Relaxed structures from a DFT study of S on Hf's site in free-standing monolayer 1T-HfS2

They can include metastable forms and reference structures, such as a clean host or a free molecule. Learned potentials proposed many of the starting structures, and made any amorphous part.

A slab (Hf35S73, charge +2), relaxed in HSE06:
108
Lattice="21.8967 0 0 -10.9484 18.9631 0 0 0 19" pbc="T T F"
S 16.373 1.017 7.843
S 18.347 4.122 7.838
S 20.134 0.685 7.863
S 12.733 1.042 7.921
S 14.63 4.174 7.904
S 16.444 7.339 7.873
S -1.796 7.371 7.871
S 12.779 7.356 7.934
S 0 10.542 7.889
S 3.665 10.517 7.938
S 14.581 10.539 7.923
S -3.668 10.551 7.885
S 5.458 13.627 7.923
S -1.869 13.725 7.916
S 1.794 13.686 7.898
S 7.256 16.739 7.916
S 3.595 16.831 7.891
S -0.061 16.865 7.933
S 9.058 1.06 8.012
S 10.946 4.2 7.97
S 0.15 4.257 7.957
S 3.769 4.277 8.047
S 1.9 7.39 7.952
S 5.525 7.381 7.998
S 9.133 7.362 7.999
S 7.309 10.497 7.967
S 10.944 10.534 7.984
S 9.095 13.592 7.953
S -5.527 13.773 7.974
S 10.813 16.774 7.993
S -3.74 16.899 8.024
S 7.297 4.21 8.065
S 12.727 13.808 8.084
S 5.306 1.039 8.231
S -7.422 17 8.247
S 1.504 1.226 8.663
S 10.343 18.435 9.112
Hf 16.443 3.138 9.324
Hf -1.74 3.223 9.257
Hf -3.637 6.328 9.268
Hf 14.617 6.298 9.327
Hf 0.032 6.397 9.308
Hf -5.476 9.484 9.318
Hf -1.836 9.501 9.302
Hf 1.807 9.52 9.349
Hf -3.68 12.647 9.342
Hf 3.593 12.621 9.342
Hf -0.048 12.65 9.324
Hf 5.364 15.722 9.299
Hf 1.755 15.78 9.332
Hf 3.548 18.934 9.33
Hf 7.076 18.874 9.259
Hf 9.149 3.163 9.449
Hf 12.781 3.151 9.364
Hf 10.976 6.309 9.402
Hf 5.49 9.493 9.419
Hf 9.15 9.456 9.438
Hf 12.788 9.455 9.376
Hf 7.248 12.537 9.413
Hf 14.577 12.642 9.36
Hf 8.957 15.548 9.405
Hf -1.869 15.81 9.387
Hf -0.055 18.956 9.389
Hf 7.251 0.018 9.484
Hf 7.349 6.323 9.484
Hf 3.752 6.455 9.47
Hf 10.971 12.599 9.456
Hf -5.495 15.819 9.486
Hf 5.544 3.168 9.58
Hf 2.058 3.503 9.569
Hf -9.076 15.826 9.761
Hf -7.356 18.939 9.921
S 0.335 1.813 10.34
S 18.374 2.017 10.641
S -1.781 5.177 10.725
S 16.494 5.221 10.725
S -3.631 8.373 10.725
S 9.089 17.851 10.675
S 10.999 2.091 10.83
S 14.655 2.074 10.755
S 12.835 5.244 10.796
S 10.989 8.411 10.839
S 14.639 8.391 10.767
S -0.032 8.459 10.766
S -5.475 11.552 10.771
S -1.852 11.579 10.758
S 1.779 11.603 10.783
S 5.419 11.59 10.838
S 12.791 11.554 10.835
S -3.656 14.72 10.835
S -0.03 14.734 10.786
S 3.591 14.731 10.776
S 7.176 14.688 10.84
S 1.812 17.885 10.788
S 5.428 17.859 10.761
S 7.365 2.111 10.946
S 9.182 5.271 10.881
S 5.507 5.352 10.932
S 1.816 5.484 10.941
S 3.634 8.512 10.863
S 7.309 8.454 10.873
S 9.096 11.566 10.857
S 10.809 14.71 10.896
S -1.82 17.893 10.851
S -7.254 14.655 10.952
S -5.403 17.868 11.047
S 3.695 2.278 11.079
S -9.119 17.789 11.162

A slab (Hf35S73), relaxed in HSE06:
108
Lattice="21.8967 0 0 -10.9484 18.9631 0 0 0 19" pbc="T T F"
S 9.095 1.04 7.885
S 12.807 1.04 7.884
S 7.241 4.176 7.915
S 10.952 4.197 7.863
S 14.662 4.177 7.915
S -1.8 7.333 7.927
S 1.806 7.333 7.926
S 5.452 7.351 7.883
S 9.115 7.38 7.862
S 12.789 7.38 7.863
S 16.452 7.352 7.884
S -3.647 10.533 7.861
S 0.003 10.52 7.853
S 3.653 10.533 7.859
S 7.308 10.567 7.883
S 10.952 10.604 7.915
S 14.596 10.567 7.885
S -5.494 13.733 7.929
S -1.833 13.701 7.855
S 1.839 13.701 7.853
S 5.501 13.733 7.926
S -3.692 16.855 7.929
S 0.003 16.855 7.861
S 3.698 16.855 7.927
S 5.331 0.991 8.072
S 16.572 0.992 8.07
S 3.528 4.115 8.07
S 18.375 4.116 8.07
S 9.149 13.851 8.071
S 12.756 13.85 8.072
S 1.636 0.941 8.237
S 20.266 0.942 8.237
S 0.003 4.143 8.167
S -7.356 16.889 8.169
S 7.362 16.889 8.167
S 10.951 17.076 8.237
S 0.003 -0.002 9.181
Hf 10.952 -0.002 9.303
Hf 9.116 3.158 9.305
Hf 12.787 3.158 9.305
Hf 3.658 6.306 9.35
Hf 7.297 6.31 9.304
Hf 10.952 6.319 9.271
Hf 14.607 6.31 9.305
Hf -5.471 9.479 9.304
Hf -1.826 9.484 9.302
Hf 1.833 9.484 9.3
Hf 5.478 9.48 9.301
Hf 9.132 9.489 9.304
Hf 12.772 9.489 9.305
Hf -3.645 12.633 9.303
Hf 0.003 12.64 9.265
Hf 3.651 12.634 9.301
Hf 7.316 12.642 9.35
Hf -1.815 15.803 9.303
Hf 1.822 15.803 9.302
Hf 7.294 0.009 9.352
Hf 14.61 0.009 9.35
Hf 5.437 3.135 9.415
Hf 16.466 3.135 9.414
Hf 18.246 6.306 9.35
Hf 0.004 6.352 9.422
Hf 14.588 12.642 9.352
Hf 10.952 12.687 9.415
Hf -5.441 15.784 9.424
Hf 5.449 15.784 9.422
Hf -1.746 3.21 9.761
Hf 1.752 3.209 9.762
Hf -9.037 15.84 9.764
Hf 9.046 15.841 9.762
Hf -7.289 18.869 9.764
Hf 7.296 18.87 9.761
S 10.952 2.105 10.728
S 9.135 5.271 10.723
S 12.768 5.271 10.723
S 7.302 8.427 10.726
S 10.951 8.417 10.723
S 14.601 8.426 10.728
S -3.65 8.452 10.745
S 3.657 8.452 10.743
S -5.451 11.57 10.745
S -1.809 11.593 10.722
S 1.817 11.593 10.721
S 5.457 11.57 10.743
S 0.004 14.733 10.722
S -1.797 17.898 10.745
S 1.804 17.898 10.745
S 7.334 2.106 10.788
S 14.569 2.105 10.787
S 5.494 5.294 10.787
S 16.41 5.294 10.787
S 0.004 8.495 10.776
S 9.11 11.558 10.787
S 12.792 11.558 10.789
S -3.587 14.713 10.778
S 3.594 14.713 10.776
S -1.844 5.412 10.931
S 1.851 5.412 10.93
S -7.18 14.654 10.933
S 7.187 14.655 10.931
S -5.333 17.854 10.933
S 5.339 17.854 10.931
S 3.699 2.133 10.997
S 18.204 2.132 10.996
S 10.951 14.694 10.997
S 0.003 2.259 11.145
S -8.988 17.831 11.147
S 8.994 17.831 11.146

A slab (Hf35S73, charge -1, net moment 1 μB), relaxed in HSE06:
108
Lattice="21.8967 0 0 -10.9484 18.9631 0 0 0 19" pbc="T T F"
S 12.765 1.047 7.834
S 10.927 4.207 7.828
S 14.593 4.214 7.819
S 1.822 7.346 7.839
S -1.811 7.361 7.831
S 5.467 7.354 7.828
S 9.112 7.379 7.825
S 12.766 7.394 7.818
S 16.425 7.384 7.819
S -3.638 10.543 7.832
S 0.01 10.528 7.818
S 3.66 10.531 7.812
S 7.312 10.553 7.823
S 1.838 13.697 7.822
S 5.495 13.717 7.839
S 0 16.849 7.847
S 3.666 16.855 7.841
S 9.101 1.037 7.873
S 16.425 1.044 7.867
S 19.927 1.137 7.868
S 0.039 4.167 7.938
S 7.256 4.174 7.879
S 18.257 4.214 7.862
S 10.96 10.593 7.863
S 14.602 10.566 7.853
S -5.463 13.727 7.924
S -1.819 13.698 7.854
S 9.176 13.804 7.941
S -3.666 16.839 7.934
S 7.357 16.85 7.938
S 5.381 0.966 8.046
S 3.588 4.114 7.951
S 12.803 13.826 8.031
S 1.822 0.865 8.074
S 11.111 16.96 8.069
S -7.3 16.862 8.16
S -10.739 18.845 8.943
Hf 10.947 6.323 9.242
Hf 14.602 6.32 9.24
Hf 1.838 9.465 9.249
Hf 10.969 -0.001 9.286
Hf 14.629 0.014 9.278
Hf 9.116 3.159 9.288
Hf 12.778 3.16 9.25
Hf 16.439 3.153 9.26
Hf -0.02 6.305 9.297
Hf 3.644 6.285 9.262
Hf 7.29 6.309 9.265
Hf 18.253 6.289 9.265
Hf -5.462 9.466 9.265
Hf -1.817 9.466 9.258
Hf 5.479 9.48 9.252
Hf 9.13 9.497 9.256
Hf 12.772 9.492 9.269
Hf -7.291 12.627 9.333
Hf -3.626 12.618 9.301
Hf 0.023 12.63 9.253
Hf 3.672 12.641 9.251
Hf 7.329 12.667 9.255
Hf 10.961 12.696 9.344
Hf -1.791 15.796 9.311
Hf 1.843 15.805 9.27
Hf 5.479 15.83 9.301
Hf 7.318 0.003 9.352
Hf 18.307 0.007 9.387
Hf 5.436 3.126 9.362
Hf 20.098 3.107 9.385
Hf -5.41 15.767 9.437
Hf 9.081 15.897 9.546
Hf 1.724 3.152 9.551
Hf -9.004 15.822 9.742
Hf -7.253 18.852 9.75
S 10.958 2.114 10.705
S 14.579 2.123 10.701
S -1.85 5.33 10.741
S 5.477 5.29 10.73
S 9.128 5.28 10.697
S 12.767 5.277 10.676
S 16.402 5.283 10.693
S -3.643 8.437 10.69
S 0.013 8.444 10.698
S 3.661 8.427 10.682
S 7.302 8.431 10.684
S 10.945 8.426 10.687
S 14.599 8.423 10.687
S -5.437 11.55 10.729
S -1.786 11.567 10.704
S 1.846 11.577 10.682
S 5.485 11.582 10.681
S 9.11 11.579 10.719
S 0.038 14.724 10.712
S 3.646 14.729 10.704
S -1.772 17.895 10.746
S 1.824 17.9 10.706
S 5.411 17.901 10.748
S 7.331 2.116 10.77
S 18.188 2.143 10.785
S 1.827 5.345 10.785
S 12.784 11.559 10.751
S -3.557 14.693 10.79
S 7.237 14.708 10.783
S 3.662 2.149 10.908
S -0.051 2.207 10.852
S -7.156 14.621 10.924
S 10.921 14.716 10.897
S -5.294 17.847 10.934
S 9.011 17.902 10.853
S -8.873 17.763 11.188

A slab (Hf35S73, charge -1, net moment 1 μB), relaxed in HSE06:
108
Lattice="21.8967 0 0 -10.9484 18.9631 0 0 0 19" pbc="T T F"
S 9.097 1.044 7.898
S 12.8 1.044 7.887
S 7.244 4.182 7.933
S 10.948 4.202 7.884
S 14.653 4.182 7.924
S -1.804 7.342 7.932
S 1.806 7.341 7.927
S 5.455 7.356 7.902
S 9.115 7.38 7.881
S 12.784 7.382 7.884
S 16.445 7.356 7.887
S -3.649 10.534 7.877
S -0.001 10.523 7.869
S 3.653 10.533 7.878
S 7.306 10.562 7.901
S 10.949 10.599 7.933
S 14.592 10.563 7.898
S -5.493 13.731 7.938
S -1.833 13.701 7.86
S 1.835 13.702 7.869
S 5.494 13.729 7.927
S -3.689 16.854 7.937
S 0.002 16.856 7.877
S 3.687 16.855 7.932
S 5.338 0.994 8.069
S 16.558 0.996 8.061
S 3.531 4.122 8.07
S 18.365 4.125 8.06
S 9.145 13.844 8.07
S 12.756 13.844 8.07
S 1.635 0.942 8.222
S 20.264 0.943 8.216
S 0.002 4.153 8.153
S -7.351 16.886 8.163
S 7.353 16.886 8.154
S 10.95 17.076 8.223
S 0 0 9.163
Hf 10.95 0 9.321
Hf 9.117 3.159 9.329
Hf 12.784 3.16 9.323
Hf 7.297 6.312 9.33
Hf 10.952 6.319 9.302
Hf 14.605 6.312 9.323
Hf -5.474 9.48 9.321
Hf -1.832 9.489 9.317
Hf 1.826 9.492 9.318
Hf 5.473 9.482 9.323
Hf 9.131 9.488 9.33
Hf 12.772 9.489 9.329
Hf -3.644 12.634 9.319
Hf -0.002 12.643 9.286
Hf 3.641 12.636 9.318
Hf -1.815 15.801 9.319
Hf 1.815 15.805 9.317
Hf 7.3 0.007 9.365
Hf 14.6 0.012 9.358
Hf 5.438 3.137 9.421
Hf 16.459 3.14 9.411
Hf 3.654 6.312 9.359
Hf 18.238 6.313 9.358
Hf -0.002 6.36 9.421
Hf 7.309 12.643 9.359
Hf 14.593 12.637 9.366
Hf 10.95 12.686 9.422
Hf -5.439 15.783 9.431
Hf 5.439 15.785 9.421
Hf -1.754 3.22 9.738
Hf 1.747 3.214 9.746
Hf 9.039 15.843 9.747
Hf 7.283 18.873 9.738
Hf -9.037 15.838 9.753
Hf -7.287 18.87 9.753
S 10.948 2.108 10.748
S 14.597 8.427 10.748
S -1.815 11.594 10.743
S 0 14.738 10.744
S 7.327 2.107 10.803
S 14.571 2.108 10.798
S 5.485 5.292 10.807
S 9.13 5.27 10.751
S 12.768 5.27 10.755
S 16.408 5.29 10.798
S 7.297 8.429 10.751
S 10.95 8.421 10.751
S -3.655 8.451 10.764
S -0.002 8.491 10.789
S 3.651 8.451 10.761
S -5.454 11.573 10.771
S 1.812 11.596 10.752
S 5.455 11.575 10.761
S 9.107 11.567 10.807
S 12.787 11.565 10.803
S -3.595 14.718 10.793
S 3.593 14.719 10.789
S -1.802 17.9 10.771
S 1.802 17.903 10.763
S -1.848 5.409 10.936
S 1.843 5.407 10.931
S -7.188 14.659 10.94
S 7.187 14.664 10.932
S -5.341 17.858 10.939
S 5.34 17.859 10.935
S 3.687 2.131 10.991
S 18.205 2.131 10.981
S 10.946 14.705 10.991
S -0.007 2.26 11.123
S -8.986 17.831 11.14
S 8.987 17.839 11.124

A slab (Hf35S73), relaxed in HSE06:
108
Lattice="21.8967 0 0 -10.9484 18.9631 0 0 0 19" pbc="T T F"
S 19.658 1.339 7.484
S 7.109 16.725 7.781
S 16.165 1.148 7.979
S 11.349 16.191 8.024
S 0.182 4.345 8.119
S 18.133 4.367 8.062
S 9.141 13.41 8.062
S 5.417 13.594 8.158
S 3.505 16.859 8.17
S 10.201 17.917 8.206
S 12.666 1.076 8.329
S 14.524 4.258 8.291
S -1.841 7.445 8.291
S 1.887 7.417 8.328
S 7.299 10.44 8.295
S 3.645 10.509 8.323
S 1.759 13.69 8.323
S 3.77 4.243 8.368
S 10.911 4.215 8.425
S 9.128 7.336 8.418
S 5.51 7.359 8.383
S 12.759 7.369 8.412
S 16.396 7.41 8.368
S 10.981 10.474 8.373
S 14.606 10.529 8.449
S -3.674 10.573 8.432
S -0.023 10.562 8.37
S -0.088 16.868 8.405
S 9.055 1.055 8.479
S 7.294 4.197 8.481
S -5.479 13.744 8.521
S -1.872 13.722 8.459
S 12.86 13.696 8.466
S -3.708 16.868 8.533
S 5.351 1.009 8.614
S -7.315 16.932 8.658
S 1.526 1.105 8.796
Hf 18.181 0.072 8.965
Hf 20.064 3.111 9.089
Hf 9.062 15.696 9.073
Hf 5.442 15.803 9.446
Hf 16.425 3.165 9.554
Hf 7.286 12.629 9.616
Hf 3.64 18.951 9.624
Hf -3.625 6.297 9.716
Hf -0.025 6.343 9.652
Hf 3.634 12.649 9.696
Hf 1.807 15.807 9.74
Hf 10.93 0.002 9.847
Hf 12.775 3.149 9.792
Hf 1.944 3.391 9.766
Hf 14.609 6.315 9.8
Hf 3.696 6.412 9.818
Hf -1.831 9.492 9.812
Hf 1.811 9.502 9.771
Hf 5.488 9.51 9.782
Hf 9.131 9.478 9.798
Hf 10.961 12.64 9.755
Hf -0.015 12.655 9.826
Hf 5.484 3.151 9.949
Hf 9.125 3.163 9.902
Hf 7.314 6.322 9.884
Hf 10.958 6.314 9.868
Hf 12.771 9.467 9.859
Hf 16.426 9.465 9.864
Hf -3.659 12.64 9.916
Hf 14.596 12.62 9.899
Hf -1.838 15.816 9.921
Hf 7.255 0.015 9.952
Hf -5.472 15.811 10.009
Hf -9.065 15.808 10.156
S 9.412 17.976 10.153
Hf -7.391 18.919 10.247
S 0.184 1.685 10.323
S 18.424 1.959 10.664
S 7.369 14.864 10.8
S 5.664 17.962 10.761
S -1.794 5.038 10.912
S 10.676 14.799 11.011
S 14.707 2.075 11.081
S 16.479 5.158 11.119
S 5.49 11.646 11.137
S 9.065 11.631 11.146
S 3.729 14.796 11.059
S 1.769 5.362 11.22
S -3.621 8.353 11.224
S 0.001 8.396 11.181
S 3.646 8.474 11.237
S 1.858 11.607 11.202
S 1.898 17.916 11.167
S 10.994 2.105 11.285
S 12.808 5.238 11.255
S 5.455 5.331 11.308
S 9.133 5.28 11.323
S 10.929 8.432 11.28
S 14.603 8.383 11.281
S 7.291 8.47 11.254
S -5.467 11.541 11.33
S -1.799 11.568 11.287
S 12.707 11.584 11.276
S 0.049 14.757 11.263
S -1.803 17.924 11.339
S 7.309 2.132 11.376
S 3.585 2.262 11.38
S -7.268 14.653 11.439
S -3.625 14.734 11.385
S -9.113 17.791 11.516
S -5.437 17.908 11.49

A slab (Hf35S73, charge -2), relaxed in HSE06:
108
Lattice="21.8967 0 0 -10.9484 18.9631 0 0 0 19" pbc="T T F"
S 16.376 1.06 7.636
S 19.895 1.157 7.591
S 14.568 4.233 7.631
S 18.221 4.251 7.639
S -1.834 7.376 7.639
S 1.81 7.352 7.626
S 5.463 7.354 7.625
S 9.105 7.386 7.649
S -0.016 10.538 7.623
S 3.646 10.535 7.598
S 7.309 10.552 7.622
S 1.812 13.706 7.62
S 5.484 13.717 7.621
S 3.641 16.864 7.634
S 9.085 1.043 7.705
S 12.743 1.056 7.653
S 3.601 4.112 7.744
S 0.046 4.183 7.693
S 7.242 4.173 7.705
S 10.911 4.217 7.655
S 12.753 7.407 7.655
S 16.407 7.401 7.655
S -3.664 10.56 7.671
S 10.956 10.606 7.703
S 14.589 10.577 7.707
S -1.851 13.71 7.687
S 9.186 13.786 7.737
S 7.345 16.832 7.685
S -0.029 16.856 7.668
S 1.949 0.873 7.835
S -5.486 13.753 7.787
S -3.704 16.838 7.786
S 11.159 16.835 7.816
S 5.359 0.965 7.912
S 12.792 13.844 7.908
S -7.338 16.884 8.049
S -10.383 18.625 8.845
Hf 16.437 3.152 9.042
Hf 1.822 9.466 9.037
Hf 5.467 9.485 9.042
Hf 3.66 12.651 9.034
Hf 7.323 12.681 9.046
Hf 10.944 0.005 9.109
Hf 14.626 0.016 9.085
Hf 18.343 0.033 9.069
Hf 20.092 3.059 9.075
Hf 9.099 3.158 9.112
Hf 12.768 3.161 9.068
Hf -0.038 6.293 9.087
Hf 3.627 6.279 9.051
Hf 7.274 6.31 9.08
Hf 10.935 6.33 9.073
Hf 14.595 6.327 9.069
Hf 18.247 6.288 9.089
Hf -1.834 9.472 9.079
Hf 9.121 9.51 9.079
Hf 12.763 9.507 9.112
Hf 16.415 9.484 9.112
Hf 0.002 12.64 9.064
Hf -1.822 15.812 9.149
Hf 1.828 15.815 9.075
Hf 5.476 15.848 9.081
Hf 7.265 0.008 9.191
Hf 5.417 3.11 9.196
Hf -3.657 12.635 9.151
Hf 10.963 12.721 9.192
Hf 14.572 12.673 9.192
Hf 1.709 3.133 9.319
Hf -5.459 15.794 9.334
Hf 9.084 15.914 9.31
Hf -9.084 15.963 9.65
Hf -7.4 18.851 9.663
S 10.949 2.122 10.53
S 14.581 2.128 10.505
S 18.199 2.132 10.53
S -1.849 5.296 10.516
S 5.454 5.308 10.541
S 9.11 5.288 10.521
S 12.755 5.278 10.503
S 16.395 5.271 10.507
S -3.647 8.435 10.518
S 0.009 8.441 10.494
S 3.646 8.433 10.469
S 7.278 8.441 10.492
S 10.923 8.432 10.521
S 14.584 8.422 10.531
S -1.79 11.571 10.527
S 1.84 11.58 10.471
S 5.468 11.59 10.467
S 9.079 11.589 10.537
S 0.033 14.728 10.525
S 3.643 14.735 10.489
S 1.821 17.903 10.515
S 5.436 17.915 10.51
S 7.32 2.134 10.609
S -0.055 2.194 10.601
S 1.813 5.342 10.562
S -5.447 11.552 10.58
S 12.758 11.561 10.608
S -3.566 14.701 10.644
S 7.226 14.721 10.556
S -1.776 17.904 10.579
S 9.017 17.91 10.594
S 10.865 14.742 10.745
S 3.62 2.186 10.753
S -7.194 14.618 10.772
S -5.296 17.883 10.776
S -8.512 17.562 11.409

A slab (Hf35S73, charge +2), relaxed in rev-vdW-DF2:
108
Lattice="21.7761 0 0 -10.888 18.8586 0 0 0 19" pbc="T T F"
S 18.223 4.1 7.833
S 20.025 0.727 7.891
S 12.664 1.039 7.936
S 16.284 1.017 7.86
S 0.141 4.233 7.929
S 14.544 4.152 7.923
S -1.798 7.334 7.859
S 16.346 7.297 7.882
S 1.893 7.352 7.937
S -3.654 10.494 7.884
S -0.002 10.486 7.879
S 3.65 10.461 7.933
S 14.497 10.478 7.931
S 1.786 13.614 7.895
S 5.434 13.554 7.925
S -1.86 13.651 7.914
S 3.578 16.743 7.896
S 7.23 16.652 7.926
S -0.06 16.775 7.937
S 9.008 1.056 8.021
S 10.885 4.178 7.988
S 3.761 4.254 8.024
S 5.503 7.34 7.995
S 9.086 7.32 8.011
S 12.705 7.314 7.952
S 7.274 10.437 7.973
S 10.883 10.471 7.997
S 9.048 13.518 7.967
S -5.5 13.696 7.973
S 10.789 16.653 8.01
S -3.719 16.807 8.025
S 7.262 4.187 8.07
S 12.652 13.725 8.083
S 5.276 1.03 8.226
S -7.384 16.91 8.247
S 1.513 1.186 8.65
Hf -1.748 3.192 9.249
S 10.352 18.338 9.182
Hf -3.617 6.291 9.288
Hf 0.023 6.361 9.299
Hf -5.448 9.432 9.341
Hf -1.827 9.449 9.311
Hf -0.048 12.582 9.333
Hf 5.339 15.642 9.314
Hf 7.056 18.779 9.288
Hf 12.709 3.134 9.399
Hf 16.349 3.12 9.361
Hf 10.916 6.274 9.438
Hf 14.536 6.263 9.361
Hf 5.461 9.446 9.435
Hf 12.716 9.402 9.409
Hf 1.796 9.469 9.351
Hf 7.213 12.476 9.434
Hf -3.66 12.575 9.357
Hf 3.574 12.555 9.356
Hf 14.492 12.572 9.378
Hf 8.913 15.476 9.441
Hf -1.859 15.723 9.405
Hf 1.748 15.694 9.351
Hf 3.54 18.83 9.36
Hf -0.05 18.85 9.414
Hf 7.215 0.018 9.5
Hf 9.097 3.146 9.482
Hf 2.036 3.493 9.536
Hf 7.309 6.289 9.506
Hf 3.731 6.426 9.473
Hf 9.098 9.403 9.466
Hf 10.905 12.527 9.483
Hf -5.469 15.729 9.495
Hf 5.511 3.154 9.596
Hf -9.038 15.731 9.774
Hf -7.299 18.839 9.934
S 0.322 1.816 10.363
S 18.275 2.02 10.693
S -1.765 5.148 10.741
S 9.021 17.742 10.747
S 14.574 2.061 10.806
S 12.763 5.216 10.848
S 16.405 5.198 10.772
S -3.606 8.328 10.758
S 14.561 8.348 10.814
S -0.03 8.409 10.783
S -5.442 11.489 10.807
S -1.84 11.514 10.786
S 1.767 11.538 10.808
S -0.03 14.649 10.818
S 3.574 14.65 10.808
S 1.803 17.783 10.828
S 5.404 17.758 10.801
S 10.936 2.076 10.878
S 9.125 5.242 10.928
S 1.799 5.443 10.947
S 7.262 8.408 10.911
S 10.927 8.366 10.889
S 3.606 8.463 10.887
S 5.384 11.526 10.871
S 9.042 11.501 10.901
S 12.723 11.492 10.878
S -3.638 14.638 10.866
S 7.131 14.606 10.879
S 10.755 14.622 10.944
S -1.811 17.791 10.888
S 7.317 2.097 10.983
S 5.467 5.324 10.96
S -7.215 14.574 10.983
S 3.66 2.273 11.09
S -5.373 17.765 11.083
S -9.112 17.712 11.167

A slab (Hf63S129, charge +2), relaxed in r2SCAN+rVV10:
192
Lattice="29.0665 0 0 -14.5333 25.1724 0 0 0 19" pbc="T T F"
S 23.584 1.006 7.845
S 25.538 4.102 7.831
S 23.658 7.295 7.849
S -3.625 10.481 7.848
S 27.311 0.713 7.88
S 16.332 1.044 7.91
S 19.971 1.027 7.885
S 21.848 4.149 7.877
S 14.533 4.187 7.938
S 18.182 4.174 7.899
S -1.774 7.336 7.867
S 16.363 7.324 7.912
S 20.007 7.311 7.876
S 0.024 10.496 7.875
S 3.668 10.498 7.928
S 7.296 10.489 7.949
S 14.543 10.476 7.924
S 18.175 10.473 7.89
S 21.811 10.466 7.857
S -5.464 13.642 7.854
S -1.823 13.643 7.853
S 1.818 13.639 7.878
S 5.459 13.626 7.911
S 9.091 13.614 7.931
S 12.719 13.623 7.94
S 16.345 13.634 7.915
S 19.974 13.637 7.88
S 7.257 16.748 7.912
S 10.888 16.734 7.938
S -7.299 16.816 7.895
S -3.662 16.803 7.869
S -0.021 16.79 7.868
S 3.618 16.773 7.884
S 18.137 16.809 7.93
S -1.855 19.949 7.894
S 1.786 19.928 7.883
S 5.421 19.902 7.89
S 9.058 19.853 7.918
S -5.5 19.973 7.934
S 7.225 23.039 7.887
S 10.862 22.956 7.927
S -0.038 23.083 7.909
S 3.602 23.065 7.891
S 9.022 1.063 8.038
S 12.684 1.055 7.956
S 0.155 4.247 7.954
S 10.892 4.195 7.993
S 3.762 4.271 8.042
S 9.101 7.341 7.994
S 12.726 7.332 7.952
S 1.903 7.372 7.952
S 5.512 7.371 7.993
S 10.915 10.478 7.951
S 14.517 16.788 7.966
S 12.678 19.829 7.954
S -9.138 20.017 7.996
S 14.413 22.982 8.005
S -3.688 23.099 7.958
S 7.269 4.202 8.071
S 16.297 20.049 8.089
S -7.353 23.126 8.051
S 5.288 1.041 8.243
S -11.021 23.225 8.262
S 1.512 1.214 8.669
S 13.958 24.646 9.138
Hf 19.983 3.137 9.323
Hf 23.638 3.123 9.321
Hf -1.73 3.202 9.255
Hf -3.61 6.302 9.271
Hf 18.182 6.283 9.331
Hf 21.816 6.273 9.296
Hf 0.044 6.383 9.314
Hf -5.443 9.441 9.283
Hf 16.37 9.427 9.346
Hf 19.999 9.425 9.309
Hf -1.808 9.472 9.294
Hf 1.828 9.505 9.35
Hf -7.269 12.585 9.293
Hf -3.642 12.596 9.278
Hf -0.013 12.614 9.303
Hf 3.626 12.611 9.337
Hf 18.178 12.571 9.329
Hf -5.467 15.738 9.301
Hf -1.843 15.745 9.294
Hf 1.787 15.739 9.311
Hf 5.419 15.72 9.336
Hf 19.977 15.734 9.332
Hf 7.203 18.827 9.341
Hf -3.666 18.889 9.327
Hf -0.039 18.88 9.314
Hf 3.584 18.861 9.321
Hf 8.973 21.933 9.307
Hf 1.773 22.015 9.327
Hf 5.381 21.986 9.323
Hf 7.174 25.136 9.325
Hf 10.693 25.083 9.277
Hf 3.586 25.159 9.334
Hf 10.882 0.003 9.42
Hf 12.729 3.146 9.401
Hf 16.352 3.141 9.355
Hf 10.935 6.302 9.421
Hf 14.554 6.288 9.374
Hf 9.117 9.448 9.413
Hf 12.742 9.433 9.383
Hf 5.499 9.508 9.405
Hf 7.275 12.592 9.374
Hf 10.915 12.568 9.385
Hf 14.547 12.564 9.364
Hf 9.056 15.68 9.374
Hf 12.72 15.69 9.398
Hf 16.351 15.705 9.369
Hf 10.832 18.747 9.401
Hf -7.289 18.885 9.368
Hf 18.144 18.879 9.381
Hf 12.546 21.767 9.425
Hf -5.473 22.04 9.418
Hf -1.848 22.028 9.353
Hf -0.026 25.169 9.36
Hf 7.24 0.026 9.51
Hf 9.118 3.162 9.47
Hf 7.327 6.321 9.48
Hf 3.753 6.455 9.468
Hf 14.543 18.829 9.451
Hf -9.096 22.045 9.512
Hf 5.529 3.169 9.587
Hf 2.057 3.504 9.559
Hf -12.676 22.049 9.771
Hf -10.944 25.159 9.932
S 0.332 1.819 10.351
S 25.558 2.019 10.659
S 21.846 2.068 10.743
S -1.763 5.157 10.729
S 23.683 5.203 10.717
S -3.608 8.345 10.716
S 21.839 8.36 10.727
S -5.439 11.514 10.72
S -1.832 11.545 10.73
S 20.009 11.517 10.745
S -7.265 14.667 10.743
S -3.651 14.678 10.728
S -0.031 14.693 10.742
S -1.845 17.825 10.749
S 12.676 24.057 10.704
S 14.561 2.087 10.809
S 18.195 2.082 10.77
S 12.758 5.245 10.836
S 16.392 5.233 10.789
S 20.031 5.223 10.752
S -0.014 8.437 10.767
S 10.935 8.405 10.844
S 14.572 8.385 10.804
S 18.207 8.373 10.764
S 12.739 11.532 10.816
S 16.379 11.522 10.782
S 1.795 11.58 10.775
S 5.441 11.585 10.818
S 9.089 11.555 10.827
S 3.599 14.698 10.771
S 7.234 14.684 10.805
S 10.885 14.665 10.82
S 14.544 14.659 10.815
S 18.179 14.664 10.778
S -9.095 17.81 10.794
S -5.467 17.819 10.767
S 1.778 17.827 10.756
S 5.399 17.816 10.777
S 9.017 17.787 10.818
S 12.672 17.784 10.844
S 16.348 17.798 10.843
S 7.205 20.941 10.777
S 10.77 20.896 10.848
S -3.646 20.963 10.802
S -0.025 20.966 10.77
S 3.594 20.96 10.767
S -1.815 24.111 10.814
S 1.809 24.108 10.78
S 5.429 24.098 10.769
S 9.037 24.069 10.771
S 10.936 2.095 10.868
S 5.489 5.349 10.937
S 9.132 5.27 10.898
S 1.82 5.466 10.944
S 7.292 8.449 10.866
S 3.642 8.501 10.86
S 14.391 20.929 10.913
S -7.27 20.956 10.865
S -5.441 24.117 10.882
S 7.325 2.118 10.969
S -10.866 20.894 10.974
S 3.678 2.283 11.087
S -9.015 24.093 11.074
S -12.731 24.02 11.169
